Relaxed structures from a DFT study of the intrinsic stacking fault on (111) in a random zinc-blende In0.5Ga0.5P alloy

They can include metastable forms and reference structures, such as a clean host or a free molecule. Learned potentials proposed many of the starting structures, and made any amorphous part.

The alloy (36 Ga, 36 In and 72 P atoms), relaxed in r2SCAN:
144
Lattice="12.0437 -6.9534 0 0 13.9068 0 0 -2.3178 19.6922" pbc="T T T"
In 9.965 -5.776 0.397
Ga 8.044 -2.283 0.366
Ga 11.993 -2.272 0.432
Ga 9.931 1.147 0.369
Ga 6.114 1.153 0.444
In 2.031 1.252 0.39
Ga 8.014 4.561 0.445
In 11.947 4.614 0.383
Ga 4.072 4.652 0.391
In 2.054 8.075 0.386
In 6.082 8.064 0.408
In 4.12 -2.301 0.473
P 9.914 1.226 2.737
P 7.908 -2.425 2.782
P 12.013 -2.301 2.787
P 6.167 1.045 2.829
P 4.188 4.726 2.77
P 9.85 -5.847 2.939
P 2.002 1.196 2.89
P 8.038 4.62 2.858
P 11.9 4.768 2.919
P 2.174 8.246 2.908
P 4.147 -2.366 3.005
P 6.05 8.1 2.968
In 9.925 -1.152 3.648
In 4.12 2.326 3.633
Ga 8.019 2.323 3.624
In 12.016 2.346 3.615
In 2.064 5.824 3.633
Ga 6.116 5.815 3.635
In 11.949 -4.655 3.748
Ga 7.972 -4.636 3.719
Ga 6.083 -1.196 3.721
Ga 9.932 5.817 3.721
Ga 4.131 9.287 3.743
In 2.03 -1.161 3.753
P 8.056 2.171 6.008
P 6.183 5.811 6.01
P 8.02 -4.604 6.126
P 6.036 -1.179 6.147
P 10.011 5.909 6.111
P 0.011 9.252 6.125
P 4.144 9.358 6.106
P 9.88 -1.252 6.198
P 4.025 2.199 6.162
P 2.017 5.774 6.152
P 11.9 -4.687 6.288
P 2.012 -0.992 6.279
Ga 6.079 -3.465 6.921
Ga 7.979 -0.02 6.935
In 6.068 3.442 6.948
In 4.112 6.959 6.939
Ga 8.037 7.024 6.879
Ga 11.992 -6.964 6.978
Ga 9.966 -3.499 6.975
In 11.965 -0.052 7.026
Ga 4.085 -0.012 6.974
In 1.99 3.421 7.046
In 10.015 3.499 6.957
In 2.03 10.484 6.983
P 12.023 -7.122 9.347
P 6.035 -3.605 9.305
P 10.128 -3.414 9.341
P 8.003 0.177 9.329
P 7.923 6.983 9.272
P 4.16 0.069 9.359
P 5.914 3.439 9.486
P 10.107 3.418 9.501
P 4.103 6.882 9.479
P 1.887 10.45 9.504
P 11.91 -0.033 9.56
P 2.014 3.625 9.573
In 10.02 -5.811 10.174
In 4.029 -2.326 10.211
Ga 12.021 -2.289 10.238
In 8.026 -2.243 10.167
In 1.996 1.144 10.217
Ga 6.056 1.208 10.243
Ga 6.023 8.071 10.18
Ga 9.972 1.173 10.259
In 8.008 4.629 10.265
Ga 12.002 4.596 10.315
Ga 4.048 4.656 10.305
In 2.011 8.064 10.336
P 12.024 -2.296 12.605
P 5.996 8.045 12.588
P 10.09 -5.878 12.712
P 3.909 -2.376 12.74
P 7.993 -2.161 12.707
P 6.101 1.228 12.665
P 9.909 1.223 12.655
P 11.99 4.593 12.746
P 4.167 4.691 12.69
P 1.871 1.075 12.755
P 8.046 4.526 12.799
P 2.131 8.14 12.871
Ga 11.987 -7.012 13.545
In 6.015 -3.511 13.548
In 4.027 0.016 13.525
Ga 8.018 0.062 13.535
In 11.99 0.054 13.532
Ga 10 3.43 13.527
In 2.047 3.506 13.49
Ga 6.064 3.473 13.521
Ga 4.111 6.943 13.539
Ga 1.969 10.436 13.505
In 10.003 -3.48 13.553
In 8.023 6.904 13.625
P 11.897 -6.846 15.935
P 8.098 -0.115 15.945
P 9.875 3.363 15.93
P 6.041 3.556 15.924
P 2.001 10.476 15.867
P 4.036 0.034 16.045
P 2.115 3.644 16.022
P 4.196 6.916 15.958
P 6.169 -3.6 16.085
P 9.932 -3.558 16.096
P 11.898 0.073 16.071
P 8.06 6.893 16.178
In 11.938 4.641 16.723
In 2.056 8.105 16.741
In 4.087 -2.355 16.832
Ga 9.929 1.134 16.817
In 1.967 1.246 16.837
Ga 8.005 4.576 16.788
Ga 4.117 4.664 16.767
Ga 9.977 -5.791 16.874
Ga 8.044 -2.358 16.857
In 11.992 -2.31 16.904
In 6.109 1.186 16.879
Ga 6.11 8.055 16.852
P 4.072 4.523 19.147
P 6.167 -5.78 19.211
P 9.875 1.062 19.214
P 8.042 4.422 19.173
P 12.041 4.67 19.233
P 10.039 -5.677 19.267
P 8.013 -2.324 19.262
P 2.044 8.146 19.271
P 11.91 -2.328 19.435
P 4.158 -2.224 19.359
P 6.037 1.123 19.432
P 1.992 1.365 19.379

The alloy (36 Ga, 36 In and 72 P atoms), relaxed in r2SCAN:
144
Lattice="12.0437 -6.9534 0 0 13.9068 0 2.0073 1.1589 19.6906" pbc="T T T"
Ga 8.045 -2.286 0.359
Ga 11.996 -2.264 0.428
Ga 9.936 1.145 0.373
Ga 6.118 1.157 0.444
In 2.028 1.252 0.393
Ga 4.075 4.648 0.394
Ga 8.006 4.557 0.448
In 11.943 4.623 0.378
In 2.042 8.076 0.391
In 6.083 8.074 0.415
In 9.973 8.131 0.388
In 4.13 -2.304 0.479
P 9.916 1.223 2.745
P 7.903 -2.43 2.775
P 12.015 -2.295 2.785
P 6.168 1.043 2.828
P 4.189 4.719 2.774
P 2.002 1.195 2.892
P 8.033 4.614 2.863
P 11.892 4.764 2.914
P 9.847 8.058 2.928
P 2.168 8.243 2.912
P 6.048 8.098 2.974
P 4.147 11.535 3.011
In 9.92 -1.157 3.644
In 4.124 2.322 3.639
Ga 8.016 2.317 3.632
In 12.016 2.346 3.63
In 2.07 5.823 3.643
Ga 6.113 5.811 3.642
In 11.942 -4.654 3.729
Ga 6.084 -1.197 3.721
Ga 9.93 5.819 3.718
Ga 4.127 9.281 3.747
Ga 7.972 9.27 3.715
In 2.023 12.74 3.739
P 8.049 2.166 6.019
P 6.186 5.812 6.019
P 6.032 -1.175 6.145
P 12.065 2.302 6.143
P 10.015 5.918 6.107
P 8.019 9.307 6.122
P 4.142 9.353 6.11
P 9.873 -1.257 6.194
P 4.037 2.202 6.167
P 2.035 5.779 6.164
P 11.89 -4.68 6.264
P 1.998 12.918 6.26
In 10.009 3.505 6.937
Ga 8.041 7.03 6.874
Ga 6.074 10.446 6.907
Ga 9.964 -3.5 6.977
In 11.962 -0.066 7.01
Ga 4.065 -0.019 6.956
Ga 7.977 -0.028 6.953
In 1.982 3.41 7.015
In 6.073 3.449 6.979
In 4.128 6.962 6.979
Ga 11.993 6.963 6.975
In 2.044 10.498 6.995
P 10.129 -3.43 9.346
P 4.124 0.053 9.332
P 12.031 6.817 9.346
P 7.931 6.991 9.264
P 6.026 10.305 9.286
P 8.001 0.154 9.355
P 11.895 -0.065 9.542
P 5.915 3.445 9.526
P 10.097 3.425 9.473
P 1.99 3.595 9.533
P 4.126 6.887 9.529
P 1.911 10.478 9.52
In 8.022 -2.285 10.18
Ga 12.025 -2.321 10.246
Ga 6.01 1.176 10.197
Ga 9.987 1.185 10.236
Ga 6.067 8.104 10.206
In 10.016 8.09 10.209
In 2.005 1.147 10.281
Ga 3.987 4.627 10.294
Ga 11.992 4.62 10.254
In 8.025 4.655 10.286
In 1.982 8.066 10.274
In 4.065 11.593 10.267
P 12.085 -2.411 12.622
P 5.9 1.093 12.584
P 9.986 1.307 12.619
P 6.192 8.177 12.626
P 7.986 -2.385 12.725
P 3.883 4.574 12.666
P 11.932 4.706 12.652
P 8.105 4.726 12.831
P 10.052 7.98 12.759
P 2.008 8.137 12.787
P 4.152 11.624 12.819
P 1.958 1.097 12.853
Ga 4.01 0 13.497
In 7.996 0.009 13.533
In 11.973 -0.028 13.535
Ga 1.953 3.444 13.505
In 5.998 3.459 13.492
Ga 10.047 3.52 13.531
In 4.111 6.972 13.507
In 10.053 -3.552 13.613
Ga 11.993 6.896 13.555
Ga 8.069 6.988 13.558
Ga 6.092 10.404 13.558
In 1.973 10.526 13.555
P 4.037 0.045 15.859
P 10.121 3.347 15.944
P 1.863 3.603 15.903
P 11.873 6.84 15.95
P 6.027 3.491 16.02
P 4.146 7.108 16.036
P 8.048 7.056 15.951
P 6.187 10.38 15.97
P 8.172 -0.104 16.072
P 11.925 -0.087 16.083
P 1.871 10.525 16.09
P 10.08 -3.541 16.17
In 1.914 1.174 16.685
Ga 8.117 -2.371 16.82
Ga 11.935 4.611 16.831
In 3.976 4.713 16.843
In 8.11 4.654 16.842
Ga 6.124 8.143 16.804
Ga 10.014 8.061 16.811
In 4.071 11.593 16.765
Ga 11.988 -2.311 16.871
In 6.1 1.123 16.856
Ga 10.051 1.117 16.864
In 1.956 8.119 16.866
P 8.177 -2.3 19.188
P 2.01 1.198 19.205
P 11.878 4.539 19.223
P 10.048 7.902 19.188
P 6.077 8.004 19.173
P 12.052 -2.198 19.263
P 10.023 1.152 19.266
P 4.053 11.629 19.289
P 13.915 1.15 19.409
P 6.168 1.253 19.375
P 8.042 4.598 19.408
P 4.002 4.841 19.382

The alloy (36 Ga, 36 In and 72 P atoms), relaxed in r2SCAN:
144
Lattice="12.0437 -6.9534 0 0 13.9068 0 -2.0073 1.1589 19.6935" pbc="T T T"
Ga 8.045 -2.286 0.362
Ga 11.991 -2.27 0.432
Ga 9.933 1.15 0.374
In 2.03 1.248 0.389
Ga 6.113 1.155 0.443
Ga 8.013 4.553 0.444
In 11.934 4.62 0.387
Ga 4.076 4.652 0.388
In 2.053 8.068 0.39
In 6.073 8.071 0.403
In 9.974 8.136 0.398
In 4.128 -2.294 0.471
P 9.915 1.224 2.742
P 7.909 -2.428 2.777
P 6.168 1.044 2.831
P -0.03 4.652 2.788
P 4.194 4.723 2.767
P 2.004 1.193 2.886
P 8.039 4.613 2.859
P 9.855 8.059 2.939
P 2.174 8.241 2.911
P -0.149 11.717 2.921
P 4.148 -2.366 3.005
P 6.051 8.101 2.961
In 4.119 2.325 3.633
Ga 8.021 2.318 3.635
In 2.07 5.818 3.631
Ga 6.119 5.817 3.63
In -0.029 9.296 3.623
In 2.025 -1.162 3.749
Ga 6.085 -1.199 3.719
In 9.924 -1.155 3.651
In -0.09 2.297 3.746
Ga 9.931 5.816 3.724
Ga 4.134 9.284 3.737
Ga 7.973 9.27 3.712
P 8.056 2.17 6.022
P 6.189 5.821 6.006
P 8.018 -4.6 6.118
P 6.035 -1.18 6.143
P 10.009 5.914 6.113
P 0.003 9.251 6.135
P 4.147 9.356 6.097
P 9.877 -1.255 6.202
P 4.017 2.201 6.162
P 2.028 5.775 6.15
P 1.996 -0.985 6.274
P -0.141 2.273 6.284
Ga 6.077 -3.466 6.918
Ga 7.975 -0.026 6.949
In 6.062 3.452 6.933
In 4.121 6.961 6.946
Ga 8.043 7.035 6.88
Ga 9.967 -3.506 6.969
Ga 4.077 -0.018 6.957
In 10.011 3.509 6.975
In -0.072 6.889 7.02
In 2.035 10.487 6.955
Ga -0.065 13.911 6.992
In 1.988 3.429 7.058
P 10.13 -3.438 9.333
P 4.156 0.053 9.334
P 8.001 0.159 9.348
P 7.936 7.001 9.272
P 6.034 10.29 9.303
P -0.038 13.764 9.366
P 10.109 3.434 9.523
P 5.902 3.455 9.467
P 4.118 6.883 9.488
P 1.907 10.455 9.47
P 2.005 3.63 9.589
P -0.119 6.896 9.553
In 4.04 -2.334 10.219
In 8.034 -2.281 10.168
In 2.011 1.143 10.203
Ga 6.031 1.221 10.196
Ga 9.996 1.166 10.225
Ga 6.039 8.067 10.203
Ga -0.049 4.641 10.264
Ga 4.037 4.659 10.324
In 7.987 4.652 10.255
In 2.018 8.076 10.302
In 10.002 8.105 10.269
Ga 0.001 11.563 10.289
P 10.015 1.189 12.596
P 5.994 1.303 12.59
P -0.155 4.557 12.643
P 6.058 7.991 12.624
P 8.082 -2.392 12.708
P 1.889 1.08 12.735
P 4.097 4.707 12.72
P 0.117 11.628 12.699
P 7.92 4.719 12.788
P 9.978 8.068 12.844
P 2.158 8.159 12.827
P 3.987 11.512 12.756
Ga 9.987 -3.513 13.537
In 7.984 0.008 13.537
In 1.985 3.491 13.485
Ga 6.014 3.508 13.53
In 10.028 3.539 13.529
In 0.015 6.956 13.5
Ga 4.102 6.965 13.527
Ga -0.039 13.881 13.504
In 4.025 -0.001 13.556
Ga 7.967 6.937 13.562
In 6.046 10.325 13.615
Ga 2.056 10.433 13.568
P 9.898 -3.359 15.928
P -0.001 0.021 15.866
P 6.087 3.341 15.942
P 4.059 7.044 15.931
P 2.012 3.514 16.015
P 7.848 6.859 15.954
P 0.096 7.108 16.029
P 2.159 10.404 15.978
P 4.169 -0.103 16.09
P 7.917 -0.076 16.083
P 9.907 3.55 16.069
P 6.06 10.355 16.173
In 9.937 8.121 16.705
Ga 4.102 -2.369 16.826
In 2.075 1.129 16.822
Ga 7.921 4.608 16.797
Ga 2.106 8.138 16.752
Ga 5.997 8.061 16.835
In 0.039 11.582 16.793
Ga 7.971 -2.311 16.864
Ga 6.04 1.119 16.877
In 9.978 1.166 16.903
In -0.04 4.719 16.856
In 4.095 4.657 16.856
P 2.062 7.998 19.137
P 10.035 -5.758 19.221
P 4.161 -2.299 19.193
P 7.866 4.537 19.203
P 6.034 7.903 19.205
P 8.033 -2.197 19.26
P 6.009 1.152 19.274
P 0.032 11.626 19.31
P 9.9 1.149 19.435
P 2.151 1.257 19.352
P 4.029 4.598 19.417
P -0.014 4.84 19.391

The alloy (36 Ga, 36 In and 72 P atoms), relaxed in r2SCAN:
144
Lattice="12.0437 -6.9534 0 0 13.9068 0 2.0073 1.1589 19.6907" pbc="T T T"
In 4.113 -2.3 0.444
Ga 8.037 -2.28 0.391
Ga 11.994 -2.266 0.393
Ga 9.932 1.144 0.354
In 2.036 1.252 0.377
Ga 4.08 4.641 0.418
Ga 8.007 4.565 0.421
In 11.935 4.626 0.425
In 2.026 8.066 0.409
In 6.065 8.062 0.399
In 9.964 8.139 0.417
Ga 6.121 1.166 0.459
P 9.919 1.222 2.727
P 7.907 -2.424 2.799
P 12.017 -2.295 2.755
P 6.171 1.05 2.839
P 8.035 4.62 2.844
P 4.196 4.716 2.791
P 2.011 1.197 2.88
P 2.163 8.239 2.925
P 11.896 4.765 2.954
P 6.046 8.099 2.962
P 9.849 8.065 2.953
P 4.145 11.541 2.984
In 9.934 -1.153 3.642
Ga 8.027 2.324 3.62
In 12.009 2.338 3.641
In 2.064 5.813 3.637
Ga 6.122 5.817 3.64
In 11.958 -4.647 3.725
Ga 6.076 -1.196 3.721
In 4.123 2.319 3.655
Ga 9.923 5.821 3.729
Ga 4.128 9.289 3.731
Ga 7.964 9.27 3.727
In 2.036 12.75 3.75
P 8.062 2.172 6.002
P 6.191 5.819 6.015
P 6.029 -1.177 6.148
P 10.005 5.918 6.12
P 8.011 9.307 6.135
P 4.14 9.361 6.092
P 9.887 -1.256 6.19
P 4.034 2.197 6.185
P 12.051 2.29 6.154
P 2.021 5.766 6.158
P 11.908 -4.675 6.261
P 2.012 12.922 6.274
Ga 7.984 -0.025 6.921
In 4.114 6.964 6.933
Ga 8.037 7.034 6.901
Ga 6.064 10.446 6.923
Ga 9.972 -3.505 6.958
In 11.969 -0.071 7.043
Ga 4.08 -0.017 6.993
In 6.082 3.45 6.953
In 10.009 3.507 6.962
Ga 11.994 6.965 6.961
In 2.035 10.492 6.974
In 1.994 3.414 7.057
P 10.143 -3.433 9.32
P 8.018 0.159 9.311
P 12.031 6.822 9.324
P 7.924 7.003 9.3
P 6.01 10.309 9.309
P 4.158 0.061 9.384
P 10.101 3.427 9.504
P 5.941 3.453 9.492
P 4.106 6.893 9.473
P 1.899 10.468 9.494
P 11.918 -0.072 9.584
P 2.024 3.605 9.586
In 8.037 -2.275 10.124
Ga 6.071 1.205 10.203
Ga 9.988 1.165 10.228
Ga 12.007 4.633 10.243
Ga 6.015 8.091 10.198
In 10.028 8.1 10.208
Ga 12.027 -2.339 10.261
In 2.003 1.139 10.268
Ga 4.05 4.66 10.28
In 8.021 4.656 10.303
In 2.003 8.077 10.299
In 4.025 11.586 10.276
P 12.017 -2.488 12.626
P 8.017 -2.365 12.644
P 6.155 1.219 12.586
P 9.93 1.216 12.596
P 4.156 4.704 12.641
P 11.997 4.766 12.627
P 5.944 8.074 12.607
P 1.912 1.069 12.822
P 8.062 4.699 12.849
P 10.103 8.033 12.755
P 2.066 8.166 12.819
P 3.891 11.531 12.823
In 10.036 -1.156 13.541
In 6.015 -1.145 13.527
In 4.049 2.315 13.471
Ga 8.058 2.371 13.478
In 11.981 2.396 13.521
In 2.002 5.732 13.508
Ga 6.057 5.849 13.49
Ga 10.071 5.81 13.548
Ga 4.045 9.233 13.534
Ga 1.912 12.697 13.538
Ga 11.998 -4.688 13.553
In 8.012 9.204 13.573
P 8.178 2.28 15.872
P 6.057 5.914 15.88
P 10.148 5.883 15.939
P 4.13 9.142 15.924
P 1.867 12.625 15.923
P 11.868 -4.535 15.959
P 4.047 2.303 16.003
P 1.833 5.698 16.037
P 6.178 -1.252 16.053
P 10.034 -1.136 16.1
P 11.9 2.38 16.071
P 8.053 9.264 16.126
In 1.902 1.148 16.723
Ga 8.118 -2.352 16.842
In 6.138 1.146 16.835
Ga 11.961 4.632 16.825
In 4.021 4.706 16.836
In 8.09 4.655 16.804
In 1.961 8.107 16.823
Ga 6.081 8.098 16.793
Ga 10.03 8.099 16.794
In 4.019 11.539 16.765
Ga 11.946 -2.313 16.865
Ga 10.024 1.141 16.854
P 8.186 -2.3 19.21
P 1.997 1.195 19.247
P 11.892 4.545 19.223
P 10.054 7.918 19.18
P 6.046 7.981 19.175
P 12.025 -2.198 19.266
P 10.008 1.148 19.27
P 4.018 11.614 19.297
P 13.91 1.151 19.377
P 6.186 1.269 19.361
P 8.035 4.597 19.389
P 4.022 4.848 19.377

The alloy (36 Ga, 36 In and 72 P atoms), relaxed in r2SCAN:
144
Lattice="12.0437 -6.9534 0 0 13.9068 0 -2.0073 1.1589 19.6914" pbc="T T T"
In 4.124 -2.293 0.449
Ga 8.028 -2.282 0.375
Ga 11.991 -2.265 0.415
In 2.045 1.244 0.4
Ga 6.117 1.151 0.44
Ga 9.934 1.156 0.369
Ga 8.021 4.563 0.43
In 11.922 4.621 0.411
Ga 4.075 4.652 0.417
In 2.03 8.071 0.392
In 6.063 8.083 0.412
In 9.964 8.136 0.402
P 9.918 1.229 2.737
P 7.899 -2.427 2.788
P 6.167 1.042 2.827
P 8.044 4.62 2.848
P -0.028 4.659 2.772
P 4.189 4.724 2.792
P 2.011 1.197 2.896
P 9.85 8.062 2.945
P 2.161 8.241 2.914
P -0.155 11.716 2.945
P 4.146 -2.363 2.986
P 6.047 8.107 2.968
In 9.926 -1.154 3.639
In 4.127 2.323 3.648
Ga 8.022 2.324 3.618
In 2.061 5.822 3.647
Ga 6.124 5.819 3.63
In -0.033 9.293 3.645
In 2.03 -1.163 3.745
Ga 6.078 -1.197 3.723
In -0.091 2.304 3.732
Ga 9.925 5.822 3.738
Ga 4.123 9.29 3.728
Ga 7.971 9.272 3.726
P 8.066 2.173 6.001
P 6.198 5.819 6.007
P 8.019 -4.6 6.134
P 6.036 -1.18 6.145
P 10.008 5.917 6.129
P 4.137 9.361 6.088
P 9.888 -1.259 6.191
P 4.035 2.197 6.175
P 2.017 5.773 6.167
P 0.01 9.242 6.158
P 2.009 -0.984 6.27
P -0.135 2.276 6.271
Ga 6.066 -3.467 6.911
Ga 7.989 -0.023 6.919
In 6.082 3.449 6.939
In 4.121 6.962 6.923
Ga 8.038 7.037 6.905
Ga 9.976 -3.505 6.974
Ga 4.083 -0.02 6.975
In 10.014 3.505 6.973
In 2.034 10.497 6.976
Ga -0.051 13.916 6.974
In 1.996 3.417 7.053
In -0.083 6.885 7.059
P 10.141 -3.431 9.342
P 8.023 0.165 9.308
P 7.919 7.006 9.306
P 6.008 10.295 9.292
P -0.02 13.776 9.341
P 4.162 0.051 9.359
P 5.932 3.445 9.473
P 10.105 3.432 9.521
P 4.11 6.882 9.46
P 1.893 10.477 9.494
P 2.021 3.607 9.583
P -0.137 6.891 9.604
In 8.018 -2.27 10.106
In 2.018 1.134 10.239
Ga 6.068 1.197 10.18
Ga 6.003 8.084 10.208
In 10.02 8.1 10.236
In 4.035 -2.33 10.255
Ga 9.976 1.178 10.266
Ga -0.013 4.622 10.278
In 8.006 4.649 10.28
Ga 4.052 4.652 10.276
In 2.014 8.08 10.268
Ga -0.032 11.592 10.279
P 7.973 -2.351 12.62
P 6.149 1.203 12.559
P 9.906 1.237 12.648
P -0.006 4.471 12.647
P 4.169 4.69 12.639
P 5.922 8.066 12.625
P -0.029 11.721 12.677
P 1.955 1.054 12.784
P 8.034 4.686 12.816
P 10.095 8.029 12.792
P 2.098 8.169 12.776
P 3.92 11.519 12.795
In 10.003 -1.175 13.498
Ga 0.01 2.235 13.508
In 4.072 2.305 13.475
Ga 7.987 2.382 13.509
In 2.042 5.754 13.501
Ga 6.058 5.841 13.508
Ga 10.027 5.775 13.54
In -0.022 9.319 13.51
Ga 1.983 12.698 13.532
In 5.995 -1.127 13.569
In 7.978 9.228 13.553
Ga 4.036 9.25 13.572
P 0.021 2.309 15.883
P 7.895 2.369 15.927
P 9.929 5.689 15.919
P 6.116 5.904 15.91
P 2.142 12.636 15.911
P 9.862 -1.235 16.034
P 4.179 2.286 16.011
P 2.052 5.876 16.03
P 0.085 9.147 16.048
P 4.053 9.257 15.995
P 7.849 -4.53 16.097
P 6.02 -1.125 16.116
Ga 7.951 4.624 16.743
In 9.96 8.108 16.736
In 2.086 1.118 16.782
Ga 2.087 8.109 16.787
Ga 5.989 8.101 16.812
Ga 4.083 11.546 16.773
In 0.02 11.561 16.794
Ga 7.933 -2.288 16.891
Ga 6.048 1.145 16.865
In 9.95 1.16 16.853
In -0.022 4.677 16.854
In 4.11 4.663 16.887
P 4.158 -2.299 19.161
P 7.875 4.538 19.172
P 6.02 7.917 19.193
P 2.049 7.996 19.175
P 10.041 -5.757 19.256
P 8.012 -2.189 19.285
P 6.015 1.151 19.274
P 2.159 1.26 19.322
P 0.012 11.631 19.316
P 9.884 1.153 19.399
P 4.029 4.6 19.443
P -0.005 4.836 19.393

The alloy (36 Ga, 36 In and 72 P atoms), relaxed in r2SCAN:
144
Lattice="12.0437 -6.9534 0 0 13.9068 0 0 -2.3178 19.6906" pbc="T T T"
In 9.953 -5.76 0.395
Ga 8.04 -2.295 0.369
Ga 11.995 -2.281 0.407
Ga 9.934 1.142 0.378
In 2.045 1.258 0.392
Ga 4.07 4.648 0.414
Ga 8.012 4.584 0.438
In 11.938 4.624 0.413
In 2.034 8.071 0.395
In 6.081 8.076 0.407
In 4.123 -2.298 0.454
Ga 6.111 1.15 0.45
P 9.921 1.222 2.744
P 7.907 -2.435 2.784
P 12.015 -2.305 2.765
P 6.165 1.042 2.835
P 4.183 4.718 2.791
P 9.845 -5.843 2.938
P 2.016 1.196 2.891
P 8.038 4.628 2.853
P 11.896 4.763 2.947
P 2.16 8.241 2.917
P 4.149 -2.366 2.988
P 6.049 8.104 2.966
In 9.93 -1.16 3.639
Ga 8.022 2.325 3.616
In 2.057 5.819 3.641
Ga 6.115 5.819 3.633
In 11.954 -4.657 3.727
Ga 7.969 -4.637 3.73
In 2.036 -1.162 3.747
Ga 6.082 -1.202 3.72
In 4.125 2.322 3.657
In 12.012 2.341 3.65
Ga 9.927 5.824 3.729
Ga 4.124 9.288 3.73
P 8.063 2.176 5.999
P 6.187 5.822 6.008
P 8.017 -4.598 6.136
P 6.033 -1.18 6.145
P 10.009 5.921 6.119
P 4.134 9.366 6.092
P 9.887 -1.255 6.19
P 4.032 2.202 6.185
P 2.017 5.776 6.161
P 0.008 9.246 6.164
P 11.909 -4.678 6.264
P 2.014 -0.985 6.273
Ga 6.065 -3.466 6.919
Ga 7.983 -0.023 6.916
In 6.083 3.453 6.944
In 4.114 6.969 6.931
Ga 8.035 7.034 6.892
Ga 11.996 -6.946 6.966
Ga 9.978 -3.502 6.964
Ga 4.084 -0.016 6.983
In 10.009 3.511 6.97
In 2.031 10.496 6.99
In 11.964 -0.069 7.056
In 1.99 3.422 7.055
P 12.032 -7.09 9.33
P 6.009 -3.612 9.304
P 10.15 -3.43 9.328
P 8.012 0.158 9.304
P 7.919 6.996 9.289
P 4.161 0.057 9.37
P 5.938 3.448 9.479
P 10.098 3.431 9.516
P 4.105 6.893 9.469
P 1.887 10.469 9.513
P 11.909 -0.071 9.599
P 2.021 3.614 9.585
In 8.031 -2.277 10.103
In 10.022 -5.811 10.19
In 2.011 1.144 10.242
Ga 6.068 1.205 10.198
Ga 9.973 1.168 10.232
Ga 6.016 8.076 10.207
In 4.028 -2.326 10.26
Ga 12.028 -2.334 10.291
Ga 11.999 4.639 10.284
Ga 4.056 4.66 10.267
In 8.008 4.655 10.298
In 2.003 8.072 10.304
P 8.003 -2.365 12.617
P 6.15 1.224 12.584
P 9.903 1.221 12.598
P 4.172 4.699 12.624
P 5.949 8.051 12.624
P 10.092 -5.875 12.731
P 12.023 -2.486 12.668
P 11.989 4.779 12.686
P 3.905 -2.376 12.801
P 1.933 1.075 12.787
P 8.039 4.701 12.841
P 2.078 8.156 12.822
Ga 12.006 -4.729 13.519
Ga 1.953 -1.185 13.522
In 10.005 -1.156 13.531
In 6.017 -1.137 13.52
In 4.051 2.324 13.475
Ga 8.035 2.387 13.496
In 11.976 2.37 13.495
In 2.044 5.719 13.526
Ga 6.046 5.827 13.547
Ga 4.061 9.24 13.52
In 8.012 -4.693 13.555
Ga 10.016 5.827 13.566
P 11.874 -4.707 15.905
P 2.013 -1.187 15.894
P 8.129 2.404 15.903
P 4.183 9.165 15.903
P 6.184 -1.178 16.045
P 11.903 2.209 16.033
P 4.075 2.417 16.011
P 6.041 5.802 15.976
P 9.879 5.898 15.964
P 8.024 -4.613 16.104
P 9.91 -1.101 16.08
P 2.111 5.649 16.062
Ga 8.007 4.634 16.735
Ga 9.962 -5.776 16.82
In 4.092 -2.36 16.79
In 1.979 1.209 16.799
Ga 9.939 1.155 16.835
Ga 4.107 4.632 16.808
In 11.946 4.644 16.76
In 2.046 8.08 16.767
Ga 6.1 8.07 16.792
In 11.981 -2.352 16.866
Ga 8.044 -2.347 16.892
In 6.115 1.2 16.901
P 8.038 4.448 19.14
P 6.168 -5.778 19.171
P 10.031 -5.669 19.232
P 9.873 1.066 19.234
P 4.066 4.519 19.189
P 8.013 -2.338 19.295
P 4.162 -2.22 19.33
P 12.04 4.685 19.273
P 2.028 8.149 19.299
P 11.9 -2.339 19.409
P 2.003 1.365 19.353
P 6.036 1.126 19.453
